Relaxed structures: Pnma Ni2Si(101) on I4/mmm RbAgO(110)

4 cells of Ni2Si(101) on 3 of RbAgO(110), with [12-1] along [1-13]; the film is strained by +0.8% and −4.7% in the plane and +3.0% along its normal. The learned potential PET-MAD placed the film on the substrate, for up to three pairs of terminations. DFT then relaxed up to 6 Å on each side of the interface, with the rest of the substrate held and the rest of the film rigid, and the same atoms of each slab alone.

The interface (36 Ag, 96 Ni, 36 O, 36 Rb and 48 Si atoms), relaxed in r2SCAN+rVV10:
252
Lattice="8.6185 7.0481 0 -8.6185 7.0481 0 0 0 46.08" pbc="T T F"
Rb 0.003 2.295 6.797
Rb -2.866 4.753 6.798
Rb 2.879 4.753 6.798
Rb -2.87 9.343 6.797
Rb 2.876 9.343 6.797
Rb 0.006 11.801 6.798
O -5.738 4.995 7.126
O 0.008 4.995 7.126
O 5.753 4.995 7.126
Ag -5.743 7.048 7.103
Ag 0.003 7.048 7.103
Ag 5.749 7.048 7.103
O -5.744 9.101 7.13
O 0.002 9.101 7.13
O 5.747 9.101 7.13
Ag -5.74 4.983 9.172
Ag 0.005 4.983 9.172
Ag 5.751 4.983 9.172
Ag -5.744 9.119 9.174
Ag 0.002 9.119 9.174
Ag 5.747 9.119 9.174
O -5.746 5.002 11.22
O 0 5.002 11.22
O 5.746 5.002 11.22
Ag -5.746 7.048 11.229
Ag 0 7.048 11.229
Ag 5.746 7.048 11.229
O -5.746 9.094 11.22
O 0 9.094 11.22
O 5.746 9.094 11.22
Rb 0 2.209 11.382
Rb -2.873 4.84 11.382
Rb 2.873 4.84 11.382
Rb -2.873 9.257 11.382
Rb 2.873 9.257 11.382
Rb 0 11.888 11.382
Rb -5.746 4.84 14.013
Rb 0 4.84 14.013
Rb 5.746 4.84 14.013
Rb -5.746 9.257 14.013
Rb 0 9.257 14.013
Rb 5.746 9.257 14.013
Ag 0 0 14.167
O 0 2.046 14.176
O -2.873 5.002 14.176
O 2.873 5.002 14.176
Ag -2.873 7.048 14.167
Ag 2.873 7.048 14.167
O -2.873 9.094 14.176
O 2.873 9.094 14.176
O 0 12.05 14.176
Ag 0 2.055 16.222
Ag -2.873 4.993 16.222
Ag 2.873 4.993 16.222
Ag -2.873 9.104 16.222
Ag 2.873 9.104 16.222
Ag 0 12.041 16.222
Ag 0 0 18.277
O 0 2.046 18.268
O -2.873 5.002 18.268
O 2.873 5.002 18.268
Ag -2.873 7.048 18.277
Ag 2.873 7.048 18.277
O -2.873 9.094 18.268
O 2.873 9.094 18.268
O 0 12.05 18.268
Rb -5.746 4.84 18.431
Rb 0 4.84 18.431
Rb 5.746 4.84 18.431
Rb -5.746 9.257 18.431
Rb 0 9.257 18.431
Rb 5.746 9.257 18.431
Ag 0.029 7.048 20.875
O 0.019 5.008 21.024
O 0.019 9.088 21.024
Rb 0 2.209 21.062
Rb -2.873 4.84 21.062
Rb 2.873 4.84 21.062
Rb -2.873 9.257 21.062
Rb 2.873 9.257 21.062
Rb 0 11.888 21.062
Ag 5.749 7.048 21.184
O 5.754 5.011 21.309
O 5.754 9.085 21.308
Ag -5.719 7.049 21.513
O -5.742 5.007 21.579
O -5.742 9.091 21.579
Ag -0.092 5.33 23.045
Ag -0.094 8.769 23.044
Ag 5.738 5.338 23.388
Ag 5.737 8.762 23.388
Ag -6.093 5.169 23.642
Ag -6.094 8.931 23.642
Rb -3.042 4.994 24.843
Rb -3.044 9.109 24.843
O -0.278 5.411 25.011
O -0.282 8.691 25.01
Rb 2.538 4.929 25.225
Rb 2.536 9.173 25.223
Rb -0.239 2.847 25.375
O 5.375 4.922 25.423
Ag 7.096 7.051 25.401
O 5.372 9.18 25.421
Rb -0.239 11.255 25.375
O 2.353 2.095 25.775
Ag -6.301 7.051 25.81
O 2.354 12.008 25.775
Ag -0.078 7.051 26.407
Si 5.42 5.34 27.023
Si 5.415 8.765 27.022
Ni 2.077 1.9 27.738
Ni 2.076 12.205 27.738
Si -3.252 5.187 27.94
Ni -4.537 7.052 27.918
Ni 4.207 7.051 27.945
Si -3.252 8.917 27.94
Ni 4.144 3.702 28.002
Ni 6.73 7.056 28.05
Ni 4.142 10.404 28.001
Ni -1.982 3.298 28.212
Si -0.67 5.235 28.176
Ni 1.528 5.436 28.206
Ni 1.53 8.667 28.206
Si -0.668 8.868 28.176
Ni -1.981 10.805 28.213
Ni -2.081 7.052 28.292
Si -0.173 1.7 28.458
Si -0.175 12.406 28.456
Si -6.494 7.052 29.106
Si 2.233 3.615 29.263
Si 2.233 10.489 29.263
Si 2.319 7.052 29.44
Ni -4.767 5.259 29.648
Ni -4.767 8.846 29.647
Ni 3.851 5.346 29.695
Ni 3.851 8.759 29.694
Ni -0.07 3.669 29.807
Ni -0.057 7.052 29.799
Ni -0.069 10.438 29.807
Ni -1.982 1.738 30.016
Ni -2.081 5.284 30.042
Ni 8.479 7.053 29.99
Ni -2.081 8.822 30.042
Ni -1.982 12.369 30.015
Si 5.261 7.053 30.125
Si -3.419 3.483 30.202
Si -3.418 10.622 30.202
Si -3.47 7.053 30.261
Ni 1.507 1.798 30.414
Ni 1.507 12.307 30.414
Ni 1.586 5.314 30.722
Ni 1.586 8.79 30.721
Ni -5.494 7.051 31.293
Ni 3.223 3.526 31.401
Ni 3.223 10.576 31.402
Ni 3.32 7.051 31.507
Si -0.425 1.791 31.645
Si -0.442 5.319 31.618
Si -0.442 8.789 31.619
Si -0.426 12.317 31.644
Ni -1.815 3.546 31.875
Ni -1.832 7.056 31.886
Ni 6.795 7.057 31.903
Ni -1.815 10.567 31.874
Ni -3.786 5.307 32.006
Ni 4.937 5.269 31.971
Ni -3.785 8.797 32.006
Ni 4.937 8.835 31.97
Ni 0.819 3.528 32.379
Ni -7.802 7.051 32.366
Ni 0.831 7.051 32.421
Ni 0.819 10.575 32.379
Si -6.12 5.297 32.568
Si -6.12 8.803 32.568
Si 2.625 5.276 32.696
Si 2.625 8.822 32.695
Si -3.551 3.528 33.429
Si -3.551 7.052 33.429
Si 5.067 7.052 33.429
Si -3.551 10.576 33.429
Ni -1.823 1.781 33.684
Ni -1.823 5.305 33.684
Ni -1.823 8.829 33.684
Ni -1.823 12.353 33.684
Ni 2.763 3.522 34.096
Ni -5.856 7.046 34.096
Ni 2.763 7.046 34.096
Ni 2.763 10.57 34.096
Ni 0.879 1.761 34.163
Ni 0.879 5.285 34.163
Ni 0.88 8.809 34.163
Ni 0.88 12.333 34.163
Si -0.533 3.532 34.311
Si -0.533 7.056 34.311
Si 8.086 7.056 34.311
Si -0.533 10.58 34.311
Ni -4.178 5.289 34.724
Ni 4.441 5.289 34.724
Ni -4.178 8.813 34.724
Ni 4.441 8.813 34.724
Ni -2.523 3.532 35.492
Ni -2.524 7.056 35.492
Ni 6.095 7.056 35.492
Ni -2.523 10.58 35.492
Si -6.199 5.291 35.897
Si 2.42 5.291 35.897
Si -6.199 8.815 35.897
Si 2.42 8.815 35.897
Ni -0.856 1.769 35.989
Ni 1.005 3.529 36.036
Ni -0.856 5.293 35.989
Ni -7.614 7.053 36.036
Ni 1.005 7.053 36.036
Ni -0.856 8.817 35.989
Ni 1.005 10.577 36.036
Ni -0.856 12.341 35.989
Ni 3.751 3.53 36.408
Ni -4.868 7.053 36.408
Ni 3.751 7.053 36.408
Ni 3.751 10.578 36.408
Si -3.131 5.292 36.876
Si 5.487 5.292 36.876
Si -3.131 8.816 36.876
Si 5.487 8.816 36.876
Si -0.917 3.531 37.446
Si -0.916 7.055 37.446
Si 7.702 7.055 37.446
Si -0.916 10.579 37.446
Ni 0.927 1.767 37.81
Ni 0.927 5.292 37.81
Ni 0.927 8.816 37.81
Ni 0.927 12.34 37.81
Ni -5.069 5.292 38.124
Ni 3.55 5.292 38.124
Ni -5.069 8.816 38.124
Ni 3.549 8.816 38.124
Ni -3.208 3.53 38.27
Ni -3.208 7.054 38.27
Ni 5.411 7.054 38.27
Ni -3.208 10.578 38.27
Si 2.248 3.529 38.391
Si -6.371 7.053 38.391
Si 2.248 7.053 38.391
Si 2.248 10.578 38.391
Ni -1.493 1.768 38.673
Ni -1.493 5.292 38.673
Ni -1.493 8.816 38.673
Ni -1.493 12.341 38.673
Ni 0.185 3.531 39.334
Ni -8.434 7.055 39.334
Ni 0.185 7.055 39.334
Ni 0.185 10.579 39.334

The strained slab of Pnma Ni2Si(101) alone (96 Ni and 48 Si atoms), relaxed in r2SCAN+rVV10:
144
Lattice="8.6185 7.0481 0 -8.6185 7.0481 0 0 0 25.6" pbc="T T F"
Si -3.614 8.815 6.744
Si 5.005 8.815 6.744
Si -3.218 5.291 6.971
Si 5.401 5.29 6.97
Ni 3.932 3.625 7.125
Ni -4.687 6.956 7.125
Ni 3.932 6.956 7.125
Ni 3.931 10.673 7.125
Ni 1.85 1.766 7.257
Si -0.706 5.291 7.328
Ni 1.85 8.814 7.257
Si -0.705 12.339 7.328
Ni -2.12 3.361 7.41
Ni 1.531 5.29 7.379
Ni -2.121 7.221 7.411
Ni 6.499 7.221 7.411
Ni -2.12 10.409 7.41
Ni 1.532 12.338 7.378
Si -0.363 1.767 7.607
Si -0.364 8.815 7.607
Si 2.162 3.543 8.575
Si -6.457 7.038 8.575
Si 2.162 7.037 8.576
Si 2.161 10.591 8.575
Ni -4.798 8.815 8.819
Ni 3.82 8.815 8.819
Ni -4.825 5.291 8.886
Ni 3.793 5.291 8.886
Ni -0.147 3.647 9.016
Ni -0.146 6.935 9.015
Ni 8.472 6.935 9.016
Ni -0.147 10.695 9.017
Ni -2.08 1.768 9.238
Ni -2.152 5.291 9.184
Ni 6.467 5.291 9.184
Ni -2.08 8.815 9.238
Si -3.496 3.518 9.429
Si -3.496 7.064 9.429
Si 5.123 7.064 9.429
Si -3.496 10.566 9.429
Ni 1.453 1.766 9.823
Ni 1.453 8.814 9.823
Ni 1.515 5.29 9.933
Ni 1.514 12.338 9.932
Ni 3.166 3.511 10.658
Ni -5.453 7.067 10.658
Ni 3.166 7.067 10.658
Ni 3.165 10.559 10.657
Si -0.522 1.768 10.846
Si -0.537 5.293 10.824
Si -0.522 8.816 10.847
Si -0.537 12.341 10.824
Ni -1.897 3.532 11.101
Ni -1.896 7.057 11.101
Ni 6.722 7.057 11.101
Ni -1.897 10.58 11.101
Ni -3.785 5.29 11.201
Ni 4.834 5.29 11.201
Ni -3.788 8.814 11.198
Ni 4.83 8.814 11.198
Ni 0.731 3.526 11.614
Ni -7.888 7.053 11.613
Ni 0.731 7.053 11.613
Ni 0.731 10.574 11.613
Si -6.086 5.288 11.913
Si 2.533 5.287 11.913
Si -6.147 8.812 11.875
Si 2.471 8.812 11.875
Si -3.647 3.528 12.654
Si -3.647 7.052 12.654
Si 4.971 7.052 12.654
Si -3.647 10.576 12.654
Ni -1.918 1.782 12.908
Ni -1.918 5.306 12.908
Ni -1.918 8.83 12.908
Ni -1.918 12.354 12.908
Ni 2.667 3.522 13.321
Ni -5.951 7.047 13.321
Ni 2.667 7.047 13.321
Ni 2.667 10.571 13.321
Ni 0.784 1.762 13.388
Ni 0.784 5.286 13.388
Ni 0.784 8.81 13.388
Ni 0.784 12.334 13.388
Si -0.629 3.532 13.536
Si -0.629 7.057 13.536
Si 7.99 7.056 13.536
Si -0.628 10.581 13.536
Ni -4.273 5.29 13.948
Ni 4.345 5.29 13.948
Ni -4.273 8.814 13.948
Ni 4.345 8.814 13.948
Ni -2.619 3.532 14.716
Ni -2.619 7.056 14.716
Ni 5.999 7.056 14.716
Ni -2.619 10.58 14.716
Si -6.294 5.292 15.122
Si 2.324 5.292 15.122
Si -6.294 8.816 15.122
Si 2.324 8.816 15.122
Ni -0.951 1.769 15.213
Ni -0.951 5.293 15.213
Ni -0.951 8.817 15.213
Ni -0.951 12.341 15.213
Ni 0.909 3.529 15.26
Ni -7.709 7.053 15.26
Ni 0.909 7.053 15.26
Ni 0.909 10.578 15.26
Ni 3.655 3.53 15.633
Ni -4.963 7.054 15.633
Ni 3.655 7.054 15.633
Ni 3.655 10.578 15.633
Si -3.227 5.293 16.1
Si 5.392 5.293 16.1
Si -3.227 8.817 16.1
Si 5.392 8.817 16.1
Si -1.012 3.531 16.671
Si -1.012 7.056 16.671
Si 7.606 7.056 16.671
Si -1.012 10.58 16.671
Ni 0.832 1.768 17.035
Ni 0.832 5.292 17.035
Ni 0.832 8.816 17.035
Ni 0.832 12.34 17.035
Ni -5.165 5.292 17.349
Ni 3.454 5.292 17.349
Ni -5.165 8.816 17.349
Ni 3.454 8.816 17.349
Ni -3.303 3.53 17.495
Ni -3.303 7.054 17.495
Ni 5.315 7.054 17.495
Ni -3.303 10.579 17.495
Si 2.152 3.53 17.615
Si -6.466 7.054 17.615
Si 2.152 7.054 17.615
Si 2.152 10.578 17.615
Ni -1.589 1.769 17.897
Ni -1.589 5.293 17.897
Ni -1.589 8.817 17.897
Ni -1.589 12.341 17.897
Ni 0.089 3.532 18.559
Ni -8.529 7.056 18.559
Ni 0.089 7.056 18.559
Ni 0.089 10.58 18.559
